Relaxed point defects in Mg3Sc2Be12N12 (P-31m)

Each is one defect in a periodic cell, named by the atoms that it adds and removes. Nearby atoms may have rearranged, and its site needn't be the most stable one. Unless it was free, the lattice is the bulk crystal's, which may come from another functional.

One N vacancy (Be48Mg12N47Sc8), relaxed in r2SCAN:
115
Lattice="-10.2021 0 0 5.1011 -8.8353 0 0 0 10.2069" pbc="T T T"
Mg -0.002 0 0
N -5.936 -7.372 1.398
N -0.843 -7.38 1.413
N -3.393 -5.877 1.395
N 1.712 -5.882 1.394
N -5.963 -4.413 1.398
N -0.862 -4.423 1.398
N -3.389 -2.953 1.394
N 1.708 -2.958 1.395
N -5.944 -1.456 1.413
N -0.835 -1.463 1.398
N -8.496 0 1.438
N -3.402 0 1.39
Be -4.228 -7.317 1.88
Be 0.907 -7.337 1.866
Be -6.779 -5.923 1.877
Be -1.7 -5.907 1.865
Be -4.284 -4.415 1.877
Be 0.817 -4.42 1.877
Be -6.801 -2.929 1.865
Be -1.678 -2.912 1.877
Be -4.194 -1.498 1.866
Be 0.873 -1.518 1.88
Be -6.83 0 1.871
Be -1.73 0 1.876
Be -0.746 -7.322 3.123
Be -5.847 -1.513 3.123
Be 4.287 -7.432 3.192
Be -3.361 -5.826 3.198
Be 1.746 -5.814 3.196
Be -6.019 -4.419 3.188
Be -0.918 -4.416 3.188
Be -8.462 -3.009 3.198
Be -3.355 -3.021 3.196
Be -0.814 -1.403 3.192
Be -8.685 0 3.192
Be -3.475 0 3.193
N -4.213 -7.313 3.639
N 0.883 -7.313 3.624
N -1.668 -5.966 3.631
N -6.769 -5.938 3.635
N -4.306 -4.418 3.634
N 0.795 -4.417 3.634
N -6.769 -2.87 3.631
N -1.668 -2.898 3.635
N -9.314 -1.523 3.639
N -4.218 -1.522 3.624
N -1.757 0 3.631
Sc 2.552 -7.366 5.108
Sc -5.113 -5.881 5.106
Sc 0.001 -5.891 5.117
Sc -0.012 -2.954 5.106
Sc -5.1 -2.944 5.117
Sc -2.549 -1.469 5.108
Sc -2.576 -7.329 5.151
Sc -7.677 -1.506 5.151
N -0.883 -7.317 6.566
N 4.218 -7.312 6.572
N -3.433 -5.943 6.573
N 1.667 -5.942 6.571
N -5.894 -4.416 6.572
N -0.793 -4.419 6.572
N -3.434 -2.893 6.571
N 1.668 -2.892 6.573
N -5.984 -1.519 6.566
N -0.883 -1.523 6.572
N -8.449 0 6.575
N -3.345 0 6.571
Be -4.304 -7.436 7.02
Be 0.81 -7.435 7.014
Be -1.736 -5.817 7.022
Be 3.358 -5.822 7.014
Be -4.173 -4.416 7.017
Be 0.928 -4.419 7.017
Be -6.837 -3.018 7.022
Be -1.743 -3.013 7.014
Be -4.291 -1.4 7.014
Be 0.797 -1.399 7.02
Be -6.724 0 7.011
Be -1.621 0 7.014
Be -0.869 -7.333 8.331
Be 4.228 -7.33 8.329
Be -3.421 -5.925 8.333
Be 1.68 -5.925 8.327
Be -5.913 -4.421 8.329
Be -0.812 -4.414 8.329
Be -3.421 -2.91 8.327
Be 1.68 -2.91 8.333
Be -5.97 -1.502 8.331
Be -0.873 -1.505 8.329
Be -8.464 0 8.332
Be -3.362 0 8.328
N -4.257 -7.374 8.813
N 0.842 -7.373 8.81
N -1.706 -5.882 8.809
N 3.394 -5.88 8.808
N -4.239 -4.419 8.807
N 0.862 -4.416 8.807
N -6.807 -2.953 8.809
N -1.707 -2.956 8.808
N -4.259 -1.462 8.81
N 0.844 -1.461 8.813
N -6.79 0 8.816
N -1.689 0 8.809
Mg -2.551 -7.362 10.204
Mg 2.559 -7.363 10.198
Mg -5.101 -5.89 10.205
Mg 0.006 -5.886 10.202
Mg -2.551 -4.413 10.2
Mg 2.55 -4.422 10.2
Mg -5.095 -2.95 10.202
Mg 0 -2.946 10.205
Mg -7.652 -1.473 10.204
Mg -2.542 -1.473 10.198
Mg -5.094 0 10.2
